Relaxed structures from a DFT study of B on Ga's site next to O on As's site in GaAs (F-43m)

They can include metastable forms and reference structures, such as a clean host or a free molecule. Learned potentials proposed many of the starting structures, and made any amorphous part.

A periodic cell (As127BGa127O, charge +1), relaxed in DD-r2SCAN (8.6% exact exchange):
256
Lattice="-11.3152 11.3152 11.3152 11.3152 -11.3152 11.3152 11.3152 11.3152 -11.3152" pbc="T T T"
As 9.898 12.725 -9.898
Ga 11.318 8.482 -8.484
Ga 8.486 11.308 -8.486
As 12.743 7.076 -7.074
As 9.906 9.904 -7.068
As 7.078 12.731 -7.071
Ga 8.501 8.463 -5.682
Ga 5.696 5.661 -5.64
Ga 8.487 14.113 -5.616
As 9.966 7.114 -4.262
As 7.099 9.907 -4.261
As 12.748 4.243 -4.243
As 4.239 12.735 -4.238
As 9.888 12.672 -4.189
As 7.074 15.55 -4.228
As 7.117 4.402 -4.084
Ga 5.358 8.773 -3.085
Ga 5.696 2.846 -2.825
Ga 14.172 5.654 -2.832
Ga 11.375 8.515 -2.835
Ga 5.667 14.132 -2.812
Ga 8.684 5.821 -2.665
Ga 8.487 11.242 -2.733
As 12.743 1.412 -1.41
As 4.197 4.226 -1.442
As 9.965 4.224 -1.372
As 15.577 4.24 -1.414
As 12.761 7.062 -1.424
As 7.067 12.707 -1.388
As 4.242 15.554 -1.416
As 1.417 18.385 -1.417
O 8.215 7.168 -1.318
As 9.852 9.713 -1.331
As 4.219 9.946 -1.349
B 8.917 7.955 -0.531
Ga 11.318 0.002 -0.004
Ga 2.783 2.799 0.023
Ga 8.501 2.804 -0.023
Ga 14.162 2.827 -0.003
Ga 19.795 2.819 0.002
Ga 11.375 5.651 0.029
Ga 2.778 8.474 -0.012
Ga 11.272 11.242 0.028
Ga 2.837 14.141 0.007
Ga 8.498 14.13 0.005
Ga 0.006 16.971 0
Ga 5.661 16.966 -0.001
Ga 2.829 19.797 -0.001
Ga 5.744 11.276 0.104
Ga 5.358 5.401 0.287
As 9.852 7.155 1.226
As 7.216 9.72 1.234
As 4.235 1.408 1.416
As 9.906 1.418 1.418
As 15.567 1.41 1.416
As 1.396 4.244 1.426
As 7.1 4.224 1.42
As 12.768 4.237 1.432
As -1.428 7.072 1.43
As 1.408 9.907 1.422
As -1.417 12.739 1.423
As 4.248 12.719 1.414
As 9.884 12.697 1.423
As 7.072 15.547 1.41
As 1.416 15.557 1.419
As -1.411 18.387 1.414
As 1.414 21.212 1.415
As 4.219 7.137 1.46
Ga 8.409 11.232 2.746
Ga 2.82 -0.008 2.839
Ga 8.486 0 2.822
Ga 14.135 0.009 2.821
Ga -0.013 2.82 2.845
Ga 11.317 2.846 2.825
Ga 16.97 2.833 2.832
Ga -2.834 5.646 2.85
Ga 14.158 5.671 2.841
Ga 8.487 5.753 2.756
Ga -0.01 8.491 2.833
Ga 11.272 8.514 2.756
Ga 5.743 8.59 2.79
Ga 2.834 11.322 2.836
Ga -0.001 14.147 2.837
Ga 5.657 14.135 2.832
Ga -2.822 16.97 2.824
Ga 2.837 16.971 2.826
Ga 5.639 2.809 2.852
Ga 2.799 5.654 2.857
Ga -2.828 11.351 2.865
As 4.252 -1.413 4.24
As 9.898 -1.412 4.239
As 15.55 -1.413 4.238
As 7.078 1.415 4.245
As 12.725 1.423 4.241
As 4.239 4.248 4.249
As 9.888 4.297 4.186
As 7.067 7.098 4.221
As 12.693 7.091 4.196
As 4.248 9.9 4.233
As 9.884 9.909 4.211
As 1.414 12.732 4.246
As 7.074 12.701 4.215
As 4.248 15.558 4.241
As 1.409 1.411 4.252
As -1.423 4.223 4.27
As 15.564 4.247 4.252
As -4.243 7.071 4.254
As 1.398 7.078 4.259
As -1.417 9.909 4.253
As -4.231 12.786 4.3
As -1.414 15.57 4.256
Ga 8.479 -2.827 5.649
Ga 14.098 -2.806 5.629
Ga 11.302 0.016 5.649
Ga 16.954 0.023 5.638
Ga 8.487 2.87 5.628
Ga 5.667 5.674 5.646
Ga 11.31 5.674 5.636
Ga 8.498 8.491 5.643
Ga 14.124 8.49 5.634
Ga 5.657 11.318 5.649
Ga 11.307 11.306 5.638
Ga 8.478 14.122 5.636
Ga 0.027 16.965 5.649
Ga 2.847 -2.832 5.657
Ga 0.002 -0.004 5.676
Ga 5.655 0.002 5.662
Ga 2.824 2.826 5.666
Ga 14.139 2.837 5.655
Ga -0.008 5.646 5.673
Ga -5.652 5.654 5.67
Ga -2.827 8.486 5.664
Ga 2.837 8.493 5.655
Ga -5.649 11.329 5.667
Ga 0 11.323 5.661
Ga 2.839 14.141 5.655
Ga -2.826 14.229 5.743
As 15.512 -4.272 7.055
As 4.262 -4.243 7.069
As 9.888 -4.245 7.065
As 1.453 -1.397 7.067
As 7.076 -1.409 7.069
As 12.711 -1.403 7.074
As 4.249 1.423 7.077
As 9.892 1.44 7.052
As 1.406 4.229 7.083
As 7.074 4.258 7.064
As 12.721 4.254 7.058
As -1.415 7.071 7.079
As 4.242 7.07 7.068
As 9.905 7.079 7.066
As 15.545 7.075 7.058
As -4.243 9.902 7.075
As 1.416 9.905 7.071
As 7.072 9.896 7.061
As -1.414 12.742 7.084
As 4.248 12.727 7.072
As 9.896 12.719 7.06
As -7.056 12.754 7.083
As 7.077 15.548 7.062
Ga 8.477 -5.66 8.484
Ga 14.073 -5.643 8.501
Ga 5.665 -2.823 8.488
Ga 11.281 -2.816 8.477
Ga 2.843 0.012 8.501
Ga 8.481 0.02 8.476
Ga 14.114 0.028 8.483
Ga -0.005 2.807 8.504
Ga 5.663 2.84 8.484
Ga 11.307 2.843 8.475
Ga -2.824 5.653 8.496
Ga 2.829 5.651 8.486
Ga 8.491 5.667 8.482
Ga 14.144 5.656 8.48
Ga -5.665 8.483 8.478
Ga 0.006 8.486 8.485
Ga 5.661 8.484 8.48
Ga 11.322 8.488 8.483
Ga -8.479 11.32 8.482
Ga -2.822 11.309 8.485
Ga 2.837 11.312 8.485
Ga 8.484 11.306 8.479
Ga 0.027 14.134 8.48
Ga 5.666 14.139 8.482
As 9.888 -7.079 9.899
As 7.075 -4.237 9.907
As 12.678 -4.239 9.906
As 4.257 -1.408 9.906
As 9.887 -1.4 9.901
As 1.378 1.367 9.92
As 7.072 1.424 9.901
As 12.713 1.43 9.908
As -1.41 4.237 9.908
As 4.229 4.228 9.904
As 9.9 4.25 9.9
As -4.249 7.07 9.896
As 1.417 7.069 9.899
As 7.067 7.066 9.9
As -7.075 9.899 9.898
As -1.41 9.9 9.901
As 4.247 9.896 9.899
As 9.898 9.894 9.897
As -4.244 12.72 9.901
As 7.075 12.721 9.898
Ga 5.665 -5.656 11.321
Ga 11.281 -5.668 11.329
Ga 2.847 -2.833 11.311
Ga 8.48 -2.815 11.329
Ga 5.666 0.009 11.324
Ga 11.305 0.004 11.32
Ga 2.809 2.804 11.32
Ga 8.488 2.834 11.315
Ga 5.65 5.649 11.313
Ga 0.007 5.653 11.317
Ga -2.83 8.484 11.307
Ga 2.829 8.485 11.311
Ga 8.485 8.478 11.313
Ga -5.664 11.306 11.316
Ga 5.66 11.31 11.312
Ga 11.305 11.303 11.319
As 7.076 -7.075 12.735
As 4.257 -4.238 12.736
As 1.443 -1.414 12.73
As 4.252 1.423 12.74
As 1.416 4.235 12.738
As 7.072 4.245 12.732
As -7.068 7.07 12.725
As -1.417 7.068 12.723
As 4.24 7.068 12.728
As -4.242 9.9 12.726
As 1.414 9.9 12.726
As 7.073 9.896 12.729
As 7.079 -1.39 12.755
Ga -0.008 2.809 14.135
Ga -2.831 5.65 14.135
Ga 2.836 5.653 14.149
Ga -5.655 8.483 14.139
Ga -0.01 8.49 14.133
Ga 5.651 8.487 14.135
Ga 5.666 -2.82 14.153
Ga 2.841 0.008 14.153
Ga 5.666 2.838 14.158
As -1.419 4.231 15.548
As 1.398 7.063 15.548
As 7.071 7.072 15.549
As 4.252 -1.404 15.567
As 1.418 1.416 15.561
As 4.259 4.254 15.583
As -4.24 7.068 15.55
Ga 2.833 2.83 16.975
Ga -5.649 5.653 16.968
Ga -0.018 5.652 16.966
As 1.415 -1.407 18.379
As 1.4 4.238 18.382
Ga -0.018 2.822 19.796
As 1.398 1.404 21.207

A periodic cell (As127BGa127O, charge -1), relaxed in DD-r2SCAN (8.6% exact exchange):
256
Lattice="-11.3152 11.3152 11.3152 11.3152 -11.3152 11.3152 11.3152 11.3152 -11.3152" pbc="T T T"
Ga 11.325 8.506 -8.493
As 7.104 7.085 -7.08
As 12.734 7.091 -7.072
As 9.91 9.916 -7.072
As 7.073 12.734 -7.069
Ga 5.709 5.677 -5.651
Ga 11.329 5.673 -5.653
Ga 8.502 8.5 -5.655
Ga 5.659 11.313 -5.658
Ga 16.935 5.68 -5.65
As 7.108 4.246 -4.241
As 12.734 4.257 -4.229
As 18.319 4.27 -4.216
As 9.912 7.083 -4.239
As 7.072 9.9 -4.24
Ga 5.709 2.835 -2.81
Ga 11.329 2.834 -2.814
Ga 16.935 2.837 -2.807
Ga 8.505 5.663 -2.823
Ga 14.129 5.687 -2.799
Ga 5.651 8.475 -2.837
Ga 11.309 8.497 -2.806
Ga 8.485 11.313 -2.811
Ga 5.656 14.155 -2.829
As 7.104 1.406 -1.401
As 12.734 1.414 -1.395
As 4.246 4.226 -1.432
As 9.912 4.247 -1.403
As 15.539 4.26 -1.39
As 7.066 7.064 -1.422
As 12.729 7.108 -1.378
As 4.226 9.89 -1.436
As 9.897 9.906 -1.393
As 7.062 12.733 -1.406
As 4.228 15.593 -1.447
Ga 11.325 -0.006 0.02
Ga 16.966 0 0.002
Ga 2.826 2.813 -0.019
Ga 8.502 2.831 0.014
Ga 14.133 2.843 0.026
Ga 5.651 5.649 -0.011
Ga 11.309 5.68 0.011
Ga 2.823 8.443 -0.043
Ga 8.474 8.481 -0.005
Ga 5.628 11.312 -0.017
Ga 8.492 14.121 0.037
Ga 2.826 14.165 -0.024
Ga 5.65 16.972 -0.005
Ga 11.351 11.232 0.09
As 1.418 -1.4 1.399
As 12.733 -1.43 1.429
As 4.246 1.413 1.406
As 9.91 1.415 1.43
As 15.556 1.418 1.424
As 21.21 1.415 1.405
As 1.412 4.227 1.403
As 7.072 4.246 1.414
As 12.726 4.267 1.434
As 4.226 7.05 1.404
As -1.397 7.055 1.402
As 9.897 7.093 1.42
As 1.421 9.873 1.387
As 7.012 9.874 1.388
As -1.389 12.73 1.402
As 4.224 12.736 1.4
As 9.884 12.68 1.439
As 7.051 15.549 1.414
As 1.413 15.593 1.381
As -1.396 18.411 1.396
Ga 11.351 8.577 2.745
Ga 5.651 -2.827 2.829
Ga 2.827 0.007 2.826
Ga 8.482 -0.003 2.83
Ga 14.143 -0.003 2.836
Ga 19.797 0.001 2.826
Ga -0.01 2.828 2.827
Ga 5.659 2.828 2.826
Ga 11.316 2.844 2.842
Ga 16.977 2.839 2.83
Ga 2.822 5.637 2.825
Ga 8.485 5.675 2.827
Ga 14.147 5.699 2.841
Ga 0.014 8.469 2.821
Ga 5.628 8.469 2.825
Ga -2.793 11.32 2.834
Ga 2.824 11.301 2.814
Ga 8.425 11.275 2.789
Ga 5.639 14.137 2.834
Ga 0.018 14.157 2.811
Ga -2.793 16.988 2.821
Ga 2.824 16.988 2.82
As 4.241 -1.405 4.247
As 9.895 -1.424 4.244
As 15.561 -1.423 4.242
As 1.413 1.421 4.246
As 7.073 1.417 4.247
As -1.422 4.249 4.245
As 4.244 4.238 4.248
As 15.562 4.261 4.239
As 1.417 7.053 4.249
As 7.062 7.08 4.246
As 12.722 7.137 4.215
As -1.389 9.888 4.244
As 4.224 9.887 4.25
As 9.884 9.925 4.194
As 1.416 12.724 4.238
As 7.051 12.726 4.24
As -1.385 15.57 4.239
As 4.225 15.566 4.24
As 12.728 1.417 4.25
As 9.897 4.262 4.251
As -4.187 12.741 4.255
Ga 14.141 -2.848 5.642
Ga 11.33 5.704 5.632
Ga 8.492 8.523 5.634
Ga 2.818 -2.803 5.672
Ga 8.488 -2.848 5.66
Ga 0 0.013 5.673
Ga 5.662 0.001 5.668
Ga 11.305 -0.002 5.657
Ga -2.833 2.837 5.669
Ga 2.835 2.823 5.671
Ga 8.483 2.84 5.666
Ga 14.15 2.842 5.652
Ga 0.012 5.634 5.674
Ga 5.656 5.657 5.668
Ga -2.799 8.465 5.659
Ga 2.826 8.462 5.678
Ga -5.568 11.286 5.675
Ga 0.018 11.297 5.671
Ga 5.639 11.32 5.651
Ga -2.783 14.15 5.664
Ga 2.821 14.148 5.662
Ga 8.407 14.184 5.698
As 12.733 4.27 7.049
As 9.904 7.109 7.047
As 9.854 12.743 7.025
As 9.913 -4.281 7.056
As 15.561 -4.261 7.055
As 4.223 -4.219 7.089
As 1.411 -1.395 7.096
As 7.075 -1.423 7.079
As 12.727 -1.426 7.055
As -1.418 1.422 7.091
As 4.247 1.41 7.09
As 9.893 1.416 7.078
As 15.559 1.419 7.067
As 1.418 4.22 7.099
As 7.063 4.244 7.094
As -4.252 4.265 7.073
As -1.399 7.047 7.088
As 4.228 7.039 7.107
As -4.186 9.876 7.091
As 1.413 9.867 7.106
As 7.051 9.9 7.063
As -6.967 12.689 7.111
As -1.385 12.725 7.084
As 4.225 12.727 7.08
Ga 11.331 8.63 8.345
Ga 14.142 -5.757 8.387
Ga 14.143 5.719 8.438
Ga 8.475 -5.66 8.484
Ga 11.32 -2.855 8.464
Ga 5.646 -2.814 8.51
Ga 2.832 0.012 8.528
Ga 8.477 -0.003 8.501
Ga 14.137 -0.004 8.466
Ga 0.014 2.803 8.533
Ga 5.645 2.823 8.526
Ga 11.327 2.845 8.463
Ga -2.818 5.643 8.511
Ga 2.828 5.609 8.548
Ga 8.497 5.682 8.472
Ga 0.013 8.43 8.539
Ga -5.659 8.488 8.473
Ga 5.65 8.482 8.486
Ga -2.793 11.307 8.502
Ga 2.824 11.306 8.502
Ga 8.471 11.324 8.458
As 12.741 -4.309 9.836
As 12.715 7.159 9.815
As 9.913 -7.088 9.863
As 7.073 -4.24 9.904
As 4.23 -1.418 9.94
As 9.918 -1.427 9.884
As 7.057 1.402 9.937
As 12.732 1.421 9.882
As -1.411 4.218 9.938
As 9.916 4.259 9.876
As -4.247 7.07 9.899
As 7.068 7.07 9.899
As -7.087 9.915 9.863
As -1.396 9.882 9.925
As 4.235 9.886 9.913
As 9.898 9.923 9.868
As 7.058 12.732 9.894
As 1.407 1.386 9.966
As 4.211 4.174 9.995
As 1.4 6.986 9.988
Ga 8.488 -8.484 11.296
Ga 11.32 -5.68 11.289
Ga 5.646 -5.634 11.33
Ga 8.512 -2.841 11.303
Ga 11.329 -0.008 11.298
Ga 8.516 2.83 11.294
Ga 5.656 5.644 11.316
Ga 11.328 5.71 11.259
Ga -8.489 8.501 11.287
Ga -2.823 8.465 11.325
Ga 2.826 8.458 11.33
Ga 8.492 8.496 11.294
Ga -5.663 11.31 11.298
Ga 2.742 -2.733 11.411
Ga 5.648 -0.029 11.375
Ga 2.784 2.755 11.48
Ga 0.016 5.516 11.458
As 7.075 -7.065 12.721
As 4.23 -4.204 12.726
As 7.126 -1.419 12.725
As 7.129 4.262 12.705
As 4.228 7.034 12.743
As -7.08 7.084 12.715
As -4.246 9.895 12.724
As 7.069 9.895 12.724
As -1.417 7.039 12.752
As 1.548 -1.232 12.912
As 4.258 1.33 12.893
As 1.321 4.012 12.985
Ga 8.477 -5.644 14.141
Ga 5.648 -2.769 14.115
Ga 5.747 2.846 14.115
Ga 2.798 5.59 14.142
Ga 5.652 8.469 14.139
Ga -2.845 5.63 14.153
Ga -0.002 8.465 14.155
Ga -0.082 2.377 14.576
B 3.437 0.533 14.677
As 7.057 -4.207 15.546
As 4.258 -1.252 15.475
O 2.784 1.334 15.478
As 4.348 4.282 15.518
As -1.462 4.196 15.571
As 1.412 7.04 15.558
As -4.257 7.065 15.561
Ga -0.082 0.432 16.522
Ga 3.095 2.692 16.836
Ga 2.784 -2.665 16.899
Ga -0.005 5.589 16.944
Ga 5.645 -5.619 16.967
As 1.321 -1.159 18.156
As 1.464 4.078 18.222
As 4.211 -4.149 18.318
Ga 2.798 -0.002 19.734
Ga -0.005 2.8 19.733
As 1.412 1.414 21.184
Ga -0.002 0.011 22.609

A periodic cell (As127BGa127O, charge +1), relaxed in r2SCAN:
256
Lattice="-11.3358 11.3358 11.3358 11.3358 -11.3358 11.3358 11.3358 11.3358 -11.3358" pbc="T T T"
As 9.916 12.749 -9.916
Ga 11.339 8.497 -8.5
Ga 8.501 11.329 -8.501
As 12.766 7.089 -7.087
As 9.925 9.922 -7.081
As 7.091 12.754 -7.083
Ga 5.706 5.671 -5.65
Ga 8.515 8.479 -5.692
Ga 8.502 14.139 -5.626
As 12.771 4.251 -4.25
As 9.983 7.128 -4.269
As 7.112 9.925 -4.269
As 9.906 12.696 -4.197
As 4.247 12.759 -4.246
As 7.087 15.579 -4.236
As 7.13 4.41 -4.092
Ga 5.371 8.785 -3.088
Ga 5.706 2.851 -2.83
Ga 14.197 5.664 -2.837
Ga 11.395 8.532 -2.839
Ga 5.678 14.158 -2.817
Ga 8.698 5.832 -2.669
Ga 8.504 11.263 -2.738
As 12.766 1.414 -1.413
As 4.205 4.233 -1.445
As 9.983 4.232 -1.373
As 15.605 4.248 -1.417
As 12.783 7.075 -1.426
As 4.227 9.964 -1.352
As 7.08 12.731 -1.391
As 4.25 15.582 -1.419
As 1.42 18.419 -1.419
O 8.224 7.184 -1.317
As 9.869 9.731 -1.331
B 8.928 7.973 -0.529
Ga 11.339 0.002 -0.004
Ga 2.789 2.805 0.023
Ga 8.515 2.809 -0.023
Ga 14.188 2.833 -0.003
Ga 19.831 2.824 0.002
Ga 11.395 5.663 0.03
Ga 2.783 8.49 -0.012
Ga 11.293 11.263 0.028
Ga 2.842 14.166 0.007
Ga 8.514 14.155 0.005
Ga 0.006 17.002 0
Ga 5.671 16.997 -0.001
Ga 2.834 19.833 -0.001
Ga 5.755 11.296 0.103
Ga 5.371 5.414 0.283
As 9.869 7.17 1.229
As 7.231 9.735 1.233
As 4.243 1.411 1.419
As 9.924 1.42 1.42
As 15.595 1.413 1.418
As 7.112 4.233 1.423
As 12.791 4.246 1.434
As 1.398 4.252 1.429
As -1.431 7.085 1.432
As 1.411 9.926 1.424
As 4.257 12.742 1.417
As 9.902 12.721 1.426
As -1.42 12.762 1.425
As 1.419 15.585 1.422
As 7.085 15.575 1.413
As -1.413 18.42 1.417
As 1.416 21.251 1.417
As 4.228 7.15 1.462
Ga 8.425 11.251 2.75
Ga 2.825 -0.008 2.844
Ga 8.501 0 2.827
Ga 14.16 0.009 2.826
Ga 17.001 2.838 2.837
Ga 11.338 2.851 2.831
Ga 14.183 5.682 2.846
Ga 8.504 5.763 2.762
Ga -0.01 8.506 2.838
Ga 11.293 8.53 2.762
Ga 5.755 8.605 2.794
Ga 2.84 11.342 2.841
Ga 0 14.172 2.843
Ga 5.668 14.16 2.837
Ga -2.827 17.001 2.829
Ga 2.842 17.001 2.832
Ga -0.013 2.825 2.85
Ga 5.648 2.814 2.856
Ga -2.839 5.656 2.855
Ga 2.805 5.664 2.861
Ga -2.833 11.371 2.87
As 4.259 -1.416 4.248
As 9.916 -1.414 4.247
As 15.579 -1.416 4.245
As 12.748 1.426 4.248
As 9.906 4.305 4.194
As 7.081 7.111 4.229
As 12.717 7.104 4.204
As 4.257 9.918 4.24
As 9.902 9.927 4.219
As 7.088 12.723 4.221
As 4.256 15.586 4.249
As 1.412 1.414 4.26
As 7.091 1.418 4.253
As -1.426 4.231 4.277
As 4.247 4.255 4.257
As 15.593 4.255 4.26
As -4.251 7.084 4.261
As 1.401 7.091 4.267
As -1.42 9.927 4.261
As -4.239 12.81 4.308
As 1.416 12.756 4.254
As -1.417 15.598 4.264
Ga 14.124 -2.811 5.64
Ga 16.984 0.022 5.649
Ga 8.502 2.875 5.638
Ga 11.331 5.685 5.646
Ga 14.15 8.506 5.644
Ga 11.328 11.327 5.649
Ga 8.494 14.147 5.646
Ga 2.852 -2.838 5.667
Ga 8.495 -2.832 5.659
Ga 0.002 -0.004 5.686
Ga 5.665 0.003 5.672
Ga 11.323 0.016 5.659
Ga 2.829 2.831 5.677
Ga 14.165 2.843 5.665
Ga -5.663 5.665 5.68
Ga -0.007 5.656 5.683
Ga 5.678 5.684 5.656
Ga -2.832 8.501 5.674
Ga 2.842 8.508 5.664
Ga 8.514 8.507 5.654
Ga -5.66 11.35 5.677
Ga 0 11.344 5.671
Ga 5.668 11.338 5.659
Ga 2.844 14.167 5.665
Ga 0.027 16.996 5.66
Ga -2.831 14.255 5.754
As 4.269 -4.251 7.082
As 9.906 -4.253 7.078
As 15.54 -4.28 7.068
As 1.455 -1.4 7.08
As 7.089 -1.412 7.082
As 12.734 -1.406 7.086
As 4.257 1.425 7.09
As 9.91 1.443 7.065
As 1.409 4.237 7.096
As 7.087 4.266 7.077
As 12.745 4.262 7.071
As -1.418 7.084 7.092
As 4.25 7.083 7.081
As 9.923 7.092 7.079
As 15.573 7.087 7.07
As -4.251 9.92 7.087
As 1.419 9.923 7.084
As 7.085 9.914 7.074
As 9.914 12.742 7.073
As -7.069 12.777 7.096
As -1.417 12.765 7.097
As 4.256 12.75 7.084
As 7.09 15.576 7.074
Ga 8.492 -5.671 8.5
Ga 14.099 -5.654 8.516
Ga 5.675 -2.828 8.504
Ga 11.302 -2.821 8.492
Ga 2.848 0.012 8.516
Ga 8.497 0.02 8.491
Ga 14.14 0.027 8.498
Ga -0.005 2.812 8.519
Ga 5.673 2.845 8.499
Ga 11.328 2.848 8.49
Ga -2.829 5.663 8.511
Ga 2.834 5.661 8.501
Ga 8.507 5.677 8.497
Ga 14.17 5.667 8.496
Ga -5.675 8.499 8.493
Ga 0.006 8.501 8.501
Ga 5.672 8.5 8.495
Ga 11.343 8.504 8.498
Ga -8.494 11.34 8.498
Ga -2.827 11.33 8.5
Ga 2.842 11.333 8.5
Ga 8.5 11.327 8.495
Ga 0.027 14.161 8.495
Ga 5.676 14.164 8.498
As 9.906 -7.092 9.917
As 7.088 -4.245 9.925
As 12.701 -4.246 9.924
As 4.265 -1.411 9.925
As 9.905 -1.402 9.919
As 1.381 1.37 9.938
As 7.085 1.427 9.919
As 12.737 1.432 9.926
As -1.413 4.245 9.926
As 4.237 4.236 9.922
As 9.918 4.257 9.918
As -4.256 7.083 9.914
As 1.42 7.082 9.917
As 7.08 7.079 9.918
As -7.088 9.917 9.916
As -1.413 9.918 9.919
As 4.255 9.914 9.917
As 9.916 9.912 9.915
As -4.252 12.743 9.919
As 7.088 12.744 9.916
Ga 5.675 -5.666 11.342
Ga 11.302 -5.678 11.349
Ga 2.852 -2.839 11.332
Ga 8.495 -2.821 11.35
Ga 5.676 0.009 11.345
Ga 11.326 0.004 11.341
Ga 2.815 2.81 11.34
Ga 8.504 2.84 11.336
Ga 0.007 5.664 11.338
Ga 5.661 5.659 11.333
Ga -2.836 8.499 11.328
Ga 2.834 8.501 11.331
Ga 8.5 8.494 11.334
Ga -5.674 11.326 11.337
Ga 5.671 11.331 11.333
Ga 11.326 11.324 11.34
As -7.081 7.082 12.749
As -1.42 7.081 12.746
As -4.25 9.918 12.749
As 1.416 9.919 12.749
As 7.089 -7.089 12.758
As 4.265 -4.246 12.759
As 1.446 -1.416 12.754
As 7.092 -1.392 12.778
As 4.26 1.425 12.763
As 1.418 4.243 12.761
As 7.085 4.253 12.755
As 4.248 7.081 12.751
As 7.086 9.914 12.752
Ga 5.676 -2.826 14.179
Ga 2.847 0.008 14.178
Ga -0.008 2.815 14.161
Ga 5.676 2.843 14.184
Ga -2.836 5.66 14.161
Ga 2.842 5.663 14.175
Ga -5.665 8.498 14.165
Ga -0.01 8.506 14.158
Ga 5.662 8.502 14.161
As 4.26 -1.407 15.595
As 1.421 1.419 15.589
As -1.422 4.238 15.577
As 4.266 4.262 15.611
As -4.248 7.081 15.579
As 1.401 7.076 15.577
As 7.084 7.085 15.578
Ga 2.838 2.835 17.006
Ga -5.66 5.663 16.999
Ga -0.018 5.662 16.997
As 1.418 -1.41 18.413
As 1.403 4.245 18.415
Ga -0.018 2.827 19.832
As 1.401 1.406 21.246
